Relaxed structures from a DFT study of one Kr atom in organosilicate glass (SiCOH) with two methyl groups to three Si (modelled as Si27C18O45H54)

They can include metastable forms, forms that only their symmetry keeps from distorting, and reference structures, such as a clean host or a free molecule. Many lattices were held, and may come from another functional. Learned potentials proposed many of the starting structures, and made any amorphous part.

A cell of the film with one added Kr (18 C, 54 H, 1 Kr, 45 O and 27 Si atoms), relaxed in r2SCAN+rVV10:
145
Lattice="12.579 0.0609 0.2249 0.062 11.8359 0.0011 0.2299 -0.0009 12.4264" pbc="T T T"
O 1.002 9.797 0.082
Si 2.519 9.263 0.302
O 8.237 11.204 0.303
O 11.965 0.164 0.429
H 2.987 4.258 0.375
H 7.36 8.221 0.351
C 6.513 8.91 0.436
Si 4.407 11.788 0.483
H 9.066 5.956 0.675
O 3.456 10.514 0.723
Si 2.215 2.015 1.011
O 3.665 1.29 1.087
H 5.753 8.442 1.071
C 10.91 9.442 1.075
Si 12.355 10.561 1.101
H 11.609 3.042 1.166
C 2.403 3.827 1.193
H 1.424 4.317 1.218
H 6.022 6.194 1.153
Si 7.055 10.505 1.18
O 5.814 11.564 1.24
H 5.553 4.496 1.343
H 10.699 6.222 1.305
H 2.1 7.055 1.319
H 10.007 9.953 1.413
H 9.911 4.653 1.524
C 9.742 5.734 1.508
C 2.554 7.998 1.642
H 4.394 5.781 1.705
H 11.085 8.573 1.716
C 5.446 5.5 1.771
H 3.572 7.791 1.982
H 2.915 4.045 2.134
O 1.243 1.462 2.179
O 0.25 10.846 2.411
H 9.004 1.914 2.51
H 1.993 8.363 2.51
O 7.635 10.28 2.682
O 8.556 7.826 3.018
Si 0.439 0.44 3.126
Si 9.013 6.271 3.106
O 7.712 5.341 3.445
Si 6.083 5.481 3.493
C 8.837 1.751 3.582
H 8.428 0.743 3.693
O 11.613 1.198 3.731
Si 8.263 9.249 3.768
H 10.56 10.151 3.771
H 8.084 2.474 3.912
H 2.842 5.424 3.871
Kr 4.193 10.268 3.994
H 1.086 5.389 4.145
O 5.462 4.218 4.301
O 10.085 6.093 4.331
O 5.712 6.844 4.322
O 1.325 0.171 4.452
Si 10.415 1.989 4.483
O 10.81 3.577 4.545
C 9.803 9.905 4.52
C 2.062 5.44 4.637
O 7.149 8.979 4.935
H 4.984 1.337 5.101
H 9.62 10.793 5.131
O 1.968 2.617 5.176
H 2.134 6.406 5.15
H 10.219 9.128 5.172
Si 10.35 4.891 5.384
H 6.669 1.67 5.53
Si 6.433 7.658 5.531
Si 1.602 1.137 5.716
C 5.628 1.85 5.82
Si 5.311 3.653 5.832
Si 2.285 4.077 5.851
O 10.341 1.471 6.036
O 9.007 4.548 6.228
O 7.57 6.734 6.223
O 3.821 4.039 6.399
O 11.541 5.328 6.399
H 7.389 11.069 6.441
O 2.801 0.568 6.628
O 0.276 1.152 6.621
O 5.336 8.043 6.64
H 5.474 1.395 6.801
O 6.399 4.414 6.778
H 11.703 9.414 6.804
H 12.741 7.984 6.856
Si 7.751 5.29 6.963
O 1.243 4.257 7.103
H 8.438 0.279 7.346
Si 11.365 1.614 7.284
O 4.095 10.224 7.288
H 8.774 10.369 7.293
C 8.001 11.143 7.346
C 12.125 8.651 7.468
Si 12.239 4.547 7.664
O 11.43 3.134 7.831
O 1.535 10.486 7.838
Si 2.945 11.251 7.759
H 11.296 8.065 7.875
Si 4.881 8.949 7.89
O 10.856 0.591 8.421
Si 0.512 9.447 8.549
O 6.148 9.487 8.745
H 4.199 2.955 8.831
C 8.081 5.539 8.755
O 3.913 8.073 8.829
Si 6.956 10.91 8.83
O 5.846 0.323 8.94
H 8.861 6.292 8.9
O 3.246 0.041 9.203
H 8.403 4.611 9.238
C 12.08 5.458 9.246
H 12.593 6.422 9.239
H 7.178 5.895 9.261
H 2.488 5.46 9.448
H 11.028 5.618 9.501
O 1.353 8.408 9.476
O 12.071 10.371 9.707
Si 4.564 0.759 9.848
Si 11.439 11.85 9.846
C 4.35 2.582 9.851
H 12.526 4.848 10.038
Si 2.796 7.845 9.986
H 8.001 2.125 10.156
O 7.822 10.85 10.203
H 5.217 3.101 10.274
C 2.701 6.045 10.348
O 12.48 1.064 10.418
H 3.462 2.851 10.431
H 3.664 5.706 10.745
O 10.197 11.764 10.857
H 1.93 5.824 11.094
C 7.961 1.724 11.175
Si 8.626 11.817 11.234
O 4.828 0.149 11.328
O 3.267 8.666 11.308
H 6.928 1.789 11.528
H 8.569 2.367 11.819
H 6.316 9.052 11.864
Si 12.718 1.43 11.987
O 1.736 1.618 12.01
H 12.103 3.832 12.028
H 10.697 2.786 12.263
C 11.756 2.911 12.507
H 10.961 9.092 12.478

A cell of the film (18 C, 54 H, 45 O and 27 Si atoms), relaxed in r2SCAN+rVV10:
144
Lattice="12.579 0.0609 0.2249 0.062 11.8359 0.0011 0.2299 -0.0009 12.4264" pbc="T T T"
O 0.981 9.678 0.156
H 7.37 8.211 0.33
O 8.2 11.197 0.287
O 12.002 0.093 0.403
H 2.966 4.255 0.383
C 6.512 8.884 0.428
Si 2.521 9.208 0.351
Si 4.377 11.754 0.498
H 9.055 5.941 0.695
O 3.409 10.498 0.769
Si 2.201 2.006 1.004
O 3.65 1.279 1.068
H 6.051 6.124 1.14
H 5.766 8.395 1.063
C 10.867 9.436 1.116
Si 12.346 10.509 1.129
H 11.603 2.976 1.224
C 2.39 3.816 1.203
H 1.411 4.305 1.241
Si 7.035 10.485 1.175
H 5.58 4.427 1.34
H 10.684 6.239 1.32
O 5.779 11.523 1.261
H 2.187 7.001 1.408
H 9.981 9.982 1.443
H 9.927 4.657 1.545
C 9.736 5.733 1.527
H 4.416 5.715 1.677
C 2.631 7.959 1.7
C 5.467 5.434 1.758
H 11.012 8.572 1.771
H 3.664 7.779 2.009
H 2.91 4.026 2.142
O 1.228 1.44 2.164
O 0.231 10.829 2.434
H 9.035 1.894 2.493
H 2.091 8.327 2.579
O 7.633 10.268 2.67
O 8.517 7.804 3.046
Si 0.447 0.423 3.135
Si 9.002 6.258 3.127
O 7.713 5.309 3.465
Si 6.082 5.434 3.488
C 8.854 1.727 3.561
H 8.453 0.715 3.665
O 11.635 1.193 3.77
Si 8.214 9.234 3.778
H 10.535 10.051 3.834
H 8.089 2.442 3.881
H 2.837 5.4 3.876
H 1.084 5.383 4.171
O 5.46 4.175 4.303
O 10.081 6.091 4.347
O 5.684 6.801 4.3
O 1.371 0.157 4.438
Si 10.414 1.98 4.489
O 10.791 3.572 4.553
C 9.742 9.873 4.566
C 2.067 5.426 4.651
O 7.049 8.982 4.902
H 9.574 10.798 5.123
H 5.009 1.301 5.162
O 1.956 2.606 5.194
H 2.155 6.393 5.16
H 10.105 9.116 5.271
Si 10.35 4.888 5.398
Si 6.386 7.636 5.506
H 6.692 1.666 5.574
Si 1.599 1.118 5.717
Si 5.316 3.638 5.845
C 5.651 1.838 5.865
Si 2.287 4.064 5.866
O 10.314 1.468 6.042
O 7.559 6.744 6.184
O 9.01 4.564 6.257
O 3.825 4.02 6.408
O 11.553 5.311 6.404
H 7.383 11.073 6.428
O 0.251 1.106 6.591
O 5.287 7.98 6.629
O 2.786 0.561 6.653
O 6.398 4.428 6.775
H 11.682 9.349 6.828
H 5.509 1.403 6.857
H 12.696 7.905 6.919
Si 7.742 5.316 6.958
O 1.252 4.251 7.122
O 4.088 10.198 7.23
H 8.412 0.293 7.345
Si 11.355 1.593 7.279
H 8.777 10.389 7.28
C 7.991 11.149 7.335
C 12.096 8.601 7.513
Si 12.245 4.529 7.673
Si 2.934 11.204 7.742
O 11.445 3.111 7.827
O 1.528 10.431 7.806
H 11.26 8.041 7.944
Si 4.862 8.926 7.861
O 10.842 0.577 8.42
Si 0.503 9.423 8.561
C 8.049 5.612 8.746
O 6.149 9.455 8.691
H 4.163 2.879 8.836
O 3.894 8.097 8.841
Si 6.947 10.88 8.812
H 8.852 6.344 8.882
O 5.826 0.279 8.952
H 7.15 6.016 9.223
O 3.296 11.782 9.209
H 8.331 4.69 9.266
C 12.066 5.427 9.261
H 12.577 6.392 9.27
H 2.487 5.467 9.421
H 11.011 5.583 9.504
O 1.345 8.407 9.512
O 12.079 10.376 9.71
Si 11.424 11.843 9.848
Si 4.535 0.689 9.859
C 4.296 2.509 9.86
Si 2.792 7.84 10.006
H 7.953 2.077 10.101
H 12.503 4.81 10.053
O 7.815 10.804 10.184
H 5.15 3.037 10.298
C 2.709 6.032 10.332
O 12.449 1.072 10.422
H 3.394 2.77 10.422
H 3.677 5.686 10.71
O 10.178 11.741 10.854
C 7.928 1.692 11.126
H 1.947 5.79 11.081
Si 8.602 11.789 11.212
O 4.801 0.076 11.338
O 3.266 8.635 11.345
H 6.898 1.759 11.49
H 8.54 2.35 11.752
H 6.306 9.027 11.859
Si 12.701 1.401 11.998
O 1.715 1.628 12.001
H 11.984 3.774 12.074
H 10.641 2.665 12.38
H 10.91 9.074 12.525
C 11.704 2.84 12.57

A cell of the film with one added Kr (18 C, 54 H, 1 Kr, 45 O and 27 Si atoms), relaxed in r2SCAN+rVV10:
145
Lattice="12.1381 -0.1756 0.0355 -0.1779 12.2876 0.3125 0.0369 0.3095 12.2571" pbc="T T T"
O 1.037 7.278 0.192
H 10.769 5.1 0.366
H 9.214 3.16 0.589
H 3.876 9.613 0.614
C 4.336 10.607 0.566
C 9.735 2.217 0.77
O 1.832 11.847 0.777
H 8.984 1.428 0.89
Si 10.594 9.277 1.008
H 5.349 10.538 0.972
O 4.067 1.05 1.098
O 7.082 4.53 1.077
O 4.701 6.887 1.2
Si 5.474 1.804 1.283
C 11.305 5.149 1.318
O 11.633 10.507 1.296
H 8.522 10.554 1.31
H 11.972 4.285 1.363
H 8.223 8.809 1.366
Si 0.094 6.895 1.465
Si 3.287 11.82 1.467
H 10.263 2.311 1.724
O 11.176 7.937 1.701
C 8.918 9.599 1.669
O 6.603 0.728 1.752
H 10.566 5.059 2.122
O 5.415 2.99 2.396
Si 6.52 4.195 2.591
O 1.043 6.775 2.775
Si 4.96 6.83 2.786
H 8.916 9.634 2.763
O 3.133 11.477 3.049
O 8.644 0.019 3.234
O 5.749 5.486 3.191
O 5.87 8.102 3.21
O 6.399 10.678 3.231
H 8.465 2.879 3.322
O 2.136 9.088 3.412
Si 6.858 12.224 3.406
H 11.53 12.14 3.489
O 3.558 6.856 3.583
C 7.884 3.719 3.716
Si 2.087 7.501 3.756
H 1.247 1.145 3.929
H 8.563 4.564 3.875
H 11.071 10.487 3.878
H 0.996 2.891 4.147
Si 5.874 9.429 4.121
Si 2.934 10.302 4.131
H 2.607 2.19 4.342
C 11.119 11.505 4.277
O 6.335 0.571 4.407
H 10.872 6.002 4.364
C 1.539 2.014 4.52
O 4.375 9.743 4.634
H 7.493 3.417 4.692
H 10.782 7.726 4.744
Si 9.468 12.068 4.824
H 11.818 11.488 5.119
C 10.891 6.728 5.182
O 9.689 1.193 5.318
O 1.609 7.312 5.28
O 6.83 9.233 5.405
O 2.155 10.832 5.437
H 10.022 6.544 5.822
O 8.823 10.913 5.771
Si 5.862 0.384 5.963
H 10.162 4.148 6.034
Si 0.314 6.788 6.117
Si 1.253 1.807 6.33
O 4.102 12.359 6.278
H 5.684 2.772 6.456
O 0.618 5.244 6.542
Si 7.545 10.227 6.497
Si 10.225 1.807 6.73
Kr 6.808 6.012 6.687
O 11.829 1.631 6.794
H 3.723 5.552 6.808
Si 2.758 11.584 6.768
O 1.859 0.414 6.91
C 6.168 1.913 6.932
C 9.782 3.581 6.887
O 6.48 11.393 6.912
H 7.235 2.118 7.043
H 8.703 3.738 6.953
O 2.002 3.039 7.086
O 0.206 7.722 7.437
Si 1.648 4.536 7.595
H 8.796 8.479 7.585
H 10.246 3.991 7.791
C 3.207 5.5 7.773
H 3.792 9.622 7.798
O 9.521 0.943 7.914
H 5.739 1.804 7.935
C 8.084 9.234 7.933
H 3.01 6.525 8.107
C 3.096 10.401 8.128
H 7.24 8.721 8.399
H 3.885 5.032 8.496
H 2.173 9.918 8.464
H 8.586 9.845 8.687
O 0.819 4.421 8.992
H 9.698 6.9 8.974
Si 12.025 7.718 9.047
H 3.537 10.914 8.989
O 11.762 9.31 9.283
Si 9.472 0.399 9.435
H 10.814 5.641 9.538
H 7.007 11.802 9.545
H 7.107 4.17 9.573
C 10.582 6.709 9.593
O 1.23 7.471 9.826
O 10.118 11.283 9.806
H 6.21 7.669 10.011
H 7.2 1.075 10.077
H 2.059 1.749 10.057
H 3.326 2.982 10.177
C 7.552 12.41 10.275
O 10.189 1.484 10.402
H 8.066 5.414 10.384
Si 11.229 10.301 10.43
Si 1.117 3.966 10.525
C 7.637 4.414 10.502
C 2.381 2.638 10.612
H 8.459 3.701 10.61
H 10.318 6.957 10.627
O 0.305 11.357 11.038
C 6.133 7.937 11.07
H 5.891 9.002 11.134
O 11.829 3.356 11.208
Si 1.829 6.886 11.201
O 3.402 7.235 11.213
H 7.516 11.898 11.244
O 1.624 5.289 11.329
H 7.118 7.785 11.526
H 2.583 2.348 11.646
O 5.173 5.312 11.623
O 10.567 9.417 11.633
Si 10.957 2.082 11.699
H 4.439 11.197 11.765
Si 6.459 4.347 11.909
Si 4.843 6.896 11.865
O 5.948 2.803 12.132
O 11.987 0.974 12.289
Si 0.361 11.989 12.542

A cell of the film with one added Kr (18 C, 54 H, 1 Kr, 45 O and 27 Si atoms), relaxed in r2SCAN+rVV10:
145
Lattice="12.1381 -0.1756 0.0355 -0.1779 12.2876 0.3125 0.0369 0.3095 12.2571" pbc="T T T"
O 12.053 0.625 0.197
O 1.188 7.165 0.225
H 10.847 5.093 0.365
C 4.435 10.534 0.437
Si 0.369 11.612 0.385
H 3.985 9.534 0.468
H 9.307 3.128 0.63
C 9.845 2.204 0.85
H 5.452 10.465 0.833
O 1.911 11.71 0.777
H 9.11 1.406 1.006
O 4.134 0.939 1.082
O 7.176 4.399 1.088
Si 10.734 9.145 1.177
Si 5.551 1.672 1.272
H 12.046 4.187 1.288
C 11.41 5.075 1.302
O 4.694 6.653 1.276
O 11.705 10.44 1.417
Si 3.391 11.693 1.411
Si 0.265 6.768 1.507
H 8.599 10.293 1.503
O 6.655 0.568 1.732
H 8.417 8.541 1.655
H 10.374 2.351 1.796
O 11.422 7.847 1.852
C 9.07 9.387 1.895
H 10.692 4.967 2.123
O 5.512 2.849 2.394
Si 6.634 4.035 2.603
O 1.23 6.538 2.794
Si 5.056 6.639 2.844
H 9.103 9.476 2.985
O 3.312 11.277 2.976
O 5.891 5.322 3.24
O 5.961 7.936 3.198
O 6.481 10.501 3.187
H 11.73 0.003 3.309
H 8.529 2.648 3.347
O 2.303 8.882 3.344
H 0.08 2.466 3.425
Si 6.844 12.065 3.408
H 1.495 3.514 3.6
O 8.434 12.226 3.647
C 8.006 3.536 3.707
O 3.699 6.652 3.718
H 8.734 4.351 3.796
Si 2.229 7.319 3.783
H 11.178 10.592 3.89
C 0.608 3.132 4.116
Si 5.972 9.266 4.107
Si 3.058 10.122 4.067
H -0.042 3.986 4.335
O 6.181 0.351 4.354
H 10.913 6.172 4.44
C 11.146 11.583 4.35
O 4.48 9.588 4.638
H 7.63 3.315 4.711
H 10.864 7.892 4.84
Si 9.457 12.008 4.906
H 11.821 11.56 5.21
O 1.994 0.96 5.295
C 10.958 6.887 5.267
O 1.702 7.229 5.298
O 2.201 10.68 5.307
O 9.589 1.113 5.442
O 6.942 9.087 5.385
Si 1.088 2.249 5.66
O 8.9 10.787 5.829
Si 5.81 0.206 5.944
H 10.089 6.715 5.912
H 10.119 4.101 6.22
Si 0.383 6.903 6.189
Si 2.466 11.939 6.319
H 5.63 2.607 6.353
O 4.07 12.141 6.434
Si 7.597 10.091 6.506
O 11.925 1.592 6.556
O 1.988 3.196 6.635
Si 10.319 1.714 6.771
C 6.169 1.777 6.825
H 7.239 1.999 6.815
O 0.548 5.388 6.755
H 3.728 5.665 6.864
O 6.516 11.261 6.867
C 9.824 3.463 7.059
H 8.746 3.572 7.21
O 0.385 7.931 7.445
Si 1.681 4.508 7.538
C 3.252 5.419 7.82
H 0.607 11.471 7.823
H 5.838 1.711 7.866
H 9.155 8.834 7.875
C 1.681 11.642 7.95
O 9.876 0.777 8.015
H 10.335 3.838 7.952
H 7.506 8.189 8.042
C 8.098 9.106 7.973
Kr 4.369 8.964 8.2
H 1.977 0.233 8.282
H 3.954 4.81 8.403
H 3.085 6.353 8.363
H 2.094 10.776 8.471
H 9.92 6.726 8.823
O 0.967 4.061 8.929
H 7.992 9.66 8.909
Si 0.017 7.926 9.021
H 11.112 5.542 9.391
O 11.729 9.279 9.398
H 7.027 11.962 9.424
Si 9.545 0.317 9.527
C 10.788 6.584 9.477
H 7.23 4.108 9.579
C 7.737 0.273 9.858
H 7.306 1.279 9.858
O 1.363 7.537 9.851
O 9.973 11.108 10.048
H 6.465 7.642 10.235
H 2.263 1.616 10.327
H 3.483 2.904 10.374
H 8.204 5.299 10.45
Si 1.226 3.831 10.515
C 7.752 4.304 10.523
H 10.456 6.76 10.507
O 10.274 1.337 10.552
H 8.558 3.57 10.617
Si 11.187 10.201 10.59
C 2.528 2.571 10.795
O 0.239 11.331 11.131
O 11.937 3.245 11.214
O 1.669 5.247 11.182
Si 1.942 6.834 11.182
O 3.53 7.122 11.215
H 7.367 12.129 11.16
C 6.293 7.823 11.3
H 6.068 8.886 11.428
O 5.272 5.183 11.625
H 4.52 11.152 11.644
Si 11.062 2.009 11.796
H 7.228 7.611 11.833
O 10.662 9.254 11.808
H 2.687 2.389 11.86
Si 6.558 4.219 11.916
Si 4.934 6.755 11.932
O 6.043 2.676 12.128

A cell of the film with one added Kr (18 C, 54 H, 1 Kr, 45 O and 27 Si atoms), relaxed in r2SCAN+rVV10:
145
Lattice="12.1381 -0.1756 0.0355 -0.1779 12.2876 0.3125 0.0369 0.3095 12.2571" pbc="T T T"
H 10.719 5.284 0.241
C 4.498 10.546 0.53
O 2.032 11.86 0.532
H 4.013 9.563 0.579
H 9.315 3.087 0.749
C 9.954 2.218 0.926
Si 10.719 9.409 0.932
O 4.262 1.01 0.999
H 5.487 10.467 0.988
O 7.169 4.569 1.126
H 9.312 1.371 1.193
H 11.875 4.381 1.215
C 11.251 5.276 1.197
O 4.676 6.829 1.213
H 8.319 9.098 1.231
O 11.827 10.584 1.196
Si 5.663 1.755 1.261
H 8.736 10.819 1.259
Si 3.428 11.804 1.338
Si 0.111 6.968 1.403
O 11.24 8.05 1.634
C 9.059 9.824 1.584
O 6.768 0.668 1.76
H 10.584 2.44 1.793
Kr 2.524 3.879 1.899
H 10.502 5.194 1.992
O 5.568 2.921 2.391
Si 6.584 4.193 2.621
O 1.012 6.795 2.743
H 9.034 9.811 2.675
Si 4.942 6.787 2.798
O 3.143 11.487 2.907
O 5.721 5.436 3.207
O 5.851 8.064 3.22
O 6.48 10.62 3.241
O 2.162 9.092 3.301
O 8.679 -0.029 3.421
H 8.56 2.959 3.405
Si 6.915 12.17 3.45
O 3.534 6.835 3.584
H 11.466 11.697 3.595
Si 2.075 7.522 3.706
C 7.938 3.778 3.781
H 8.579 4.647 3.96
Si 2.929 10.332 4.007
H 0.275 1.389 4.089
H 1.97 1.889 4.141
Si 5.863 9.403 4.117
H 10.861 10.159 4.194
H 10.876 5.994 4.335
O 6.277 0.522 4.379
H 0.692 3.088 4.381
C 11.039 11.204 4.473
C 0.983 2.051 4.588
O 4.359 9.793 4.559
H 7.524 3.462 4.743
H 10.742 7.71 4.74
Si 9.46 11.953 5.028
C 10.884 6.709 5.163
O 1.583 7.399 5.231
O 2.115 10.889 5.28
H 11.791 11.198 5.267
O 6.75 9.198 5.449
O 9.795 1.082 5.497
H 10.029 6.492 5.811
O 4.16 0.18 5.9
Si 5.758 0.397 5.926
H 10.21 4.089 5.964
O 8.713 10.88 5.998
Si 0.326 6.793 6.069
Si 1.07 1.798 6.41
H 5.658 2.79 6.415
O 0.687 5.242 6.42
Si 7.371 10.196 6.595
Si 2.67 11.609 6.648
H 3.799 5.474 6.727
O 1.715 0.367 6.825
C 9.743 3.621 6.834
H 8.669 3.815 6.797
Si 10.165 1.833 6.896
C 6.129 1.919 6.883
O 6.286 11.373 6.915
H 7.202 2.094 6.979
O 1.984 2.997 7.033
O 11.754 1.669 7.171
O 0.226 7.682 7.418
Si 1.679 4.522 7.502
H 3.768 9.644 7.597
H 10.153 4.105 7.729
C 3.263 5.445 7.682
H 8.244 8.274 7.781
H 5.716 1.821 7.894
H 3.079 6.478 7.998
C 3.041 10.38 7.955
O 9.336 1.116 8.097
C 7.73 9.193 8.081
H 2.134 9.851 8.257
H 3.917 4.976 8.427
H 6.794 8.914 8.57
H 8.359 9.72 8.803
H 3.454 10.868 8.846
O 0.823 4.478 8.887
H 9.759 6.973 8.978
Si -0.058 7.933 8.986
O 11.823 9.36 9.196
Si 9.409 0.364 9.529
H 7.32 4.231 9.623
H 10.837 5.715 9.607
C 10.629 6.789 9.617
H 6.961 11.739 9.587
O 10.148 11.312 9.662
O 1.302 7.553 9.796
H 2.108 1.824 9.951
H 3.316 3.109 10.135
H 6.4 7.564 10.13
Si 11.287 10.38 10.318
H 7.168 0.831 10.39
Si 1.065 4.001 10.423
C 7.53 12.217 10.391
C 2.373 2.715 10.532
H 8.168 5.536 10.466
O 10.11 1.335 10.62
C 7.801 4.51 10.567
H 10.356 7.088 10.635
H 8.666 3.854 10.704
O 0.351 11.472 10.893
O 11.76 3.348 11.045
Si 1.856 6.9 11.161
O 3.453 7.123 11.179
C 6.206 7.864 11.164
H 5.95 8.927 11.172
H 7.555 11.533 11.247
O 1.509 5.328 11.254
H 2.556 2.409 11.565
O 10.66 9.526 11.561
Si 11.024 2.073 11.734
O 5.251 5.242 11.66
H 7.139 7.738 11.726
H 4.661 11.109 11.728
Si 6.598 4.357 11.944
Si 4.876 6.82 11.886
O 6.186 2.781 12.139
O 0.058 1.242 12.201
O 1.153 7.631 12.424
Si 0.522 12.06 12.407

A cell of the film with one added Kr (18 C, 54 H, 1 Kr, 45 O and 27 Si atoms), relaxed in r2SCAN+rVV10:
145
Lattice="12.1381 -0.1756 0.0355 -0.1779 12.2876 0.3125 0.0369 0.3095 12.2571" pbc="T T T"
O 12.03 0.734 0.079
H 10.786 5.279 0.234
O 1.254 7.257 0.356
O 1.953 11.882 0.435
H 3.82 9.436 0.5
C 4.333 10.405 0.451
H 2.08 3.273 0.653
H 9.278 3.173 0.792
H 5.327 10.291 0.893
C 9.879 2.279 0.976
O 7.125 4.436 1.009
Si 10.776 9.297 1.026
O 4.218 0.844 1.064
H 9.197 1.454 1.212
Si 5.593 1.66 1.195
H 11.889 4.317 1.218
C 11.288 5.23 1.203
O 4.589 6.702 1.153
O 11.832 10.529 1.242
H 8.736 10.633 1.265
Si 3.309 11.678 1.294
H 8.393 8.902 1.382
Si 0.178 6.876 1.523
O 6.777 0.618 1.619
C 9.106 9.683 1.667
O 11.35 7.988 1.781
H 10.493 2.465 1.862
H 10.521 5.137 1.98
O 5.511 2.841 2.317
Si 6.57 4.084 2.519
Si 4.928 6.678 2.727
H 9.095 9.755 2.757
O 2.908 11.255 2.808
O 0.999 6.563 2.892
O 5.768 5.36 3.112
O 5.805 7.987 3.111
O 6.433 10.529 3.06
Si 6.814 12.087 3.313
H 8.44 2.736 3.401
H 1.249 1.31 3.516
O 2.059 8.856 3.491
H 8.699 4.477 3.629
O 3.564 6.669 3.579
H 1.379 3.07 3.721
C 7.948 3.679 3.654
H 11.358 12.187 3.681
Si 2.092 7.273 3.841
O 8.353 12.224 3.768
H 2.788 2.036 3.987
Si 5.822 9.341 3.985
Si 2.834 10.181 4.002
O 5.996 0.394 4.126
C 1.702 2.101 4.12
H 11.028 10.499 4.069
O 4.33 9.739 4.455
C 11.015 11.516 4.474
H 7.578 3.603 4.68
H 11.066 5.52 4.854
H 10.916 7.286 4.891
Si 9.341 11.973 5.053
O 6.724 9.169 5.313
O 2.075 10.796 5.274
H 11.74 11.544 5.293
O 1.746 6.996 5.387
C 11.064 6.395 5.512
O 9.485 1.061 5.612
Si 5.649 0.376 5.723
O 4.068 0.149 5.901
Si 1.264 1.975 5.905
H 5.581 2.79 5.918
O 8.724 10.763 5.956
O 11.827 2.102 6.187
H 9.399 4.079 6.192
H 10.209 6.31 6.19
H 7.188 2.164 6.358
Si 0.511 6.695 6.405
O 1.563 0.495 6.525
C 6.113 1.994 6.452
Si 7.308 10.162 6.481
Si 2.52 11.648 6.601
Si 10.332 1.871 6.75
O 2.141 3.081 6.713
O 6.271 11.405 6.705
H 3.952 5.497 7
C 9.559 3.502 7.106
O 0.823 5.33 7.227
H 5.836 2.057 7.506
O 0.46 7.932 7.463
H 8.599 3.402 7.619
H 10.23 4.076 7.755
Si 1.967 4.295 7.771
H 8.101 8.308 7.845
H 2.524 9.503 7.78
C 3.583 5.156 7.973
C 7.505 9.208 8.027
O 10.364 0.97 8.104
C 2.739 10.54 8.054
H 4.33 4.483 8.408
H 6.52 8.896 8.385
H 3.769 10.588 8.42
H 3.497 6.03 8.628
H 7.162 12.335 8.737
H 9.895 6.943 8.793
H 7.995 9.789 8.814
H 2.073 10.816 8.877
Si -0.037 8.153 8.99
O 11.554 9.508 9.142
H 7.4 1.629 9.22
O 1.428 3.654 9.166
C 7.733 0.589 9.287
Si 9.561 0.493 9.43
H 11.07 5.751 9.384
Kr 3.93 1.198 9.475
H 7.204 4.218 9.504
C 10.75 6.794 9.461
O 1.245 8.052 9.997
H 6.351 7.547 10.096
O 9.799 11.234 10.052
H 7.282 0.167 10.194
H 8.178 5.363 10.432
Si 11.1 10.36 10.428
H 8.515 3.626 10.54
C 7.717 4.37 10.46
H 10.405 6.973 10.485
O 10.005 1.412 10.687
Si 1.12 4 10.722
O 1.126 5.617 10.871
O 0.159 11.515 10.912
O 11.743 3.335 11.1
O 3.385 7.025 11.101
C 6.132 7.827 11.13
H 5.863 8.886 11.149
Si 1.772 7.059 11.154
H 3.35 3.698 11.644
O 5.209 5.186 11.555
H 4.483 10.973 11.649
H 7.057 7.706 11.707
O 10.739 9.348 11.659
Si 10.952 2.102 11.801
H 2.406 2.216 11.841
Si 6.514 4.245 11.839
Si 4.812 6.75 11.818
C 2.356 3.302 11.877
O 6.018 2.694 12.046
Si 0.418 12.058 12.428
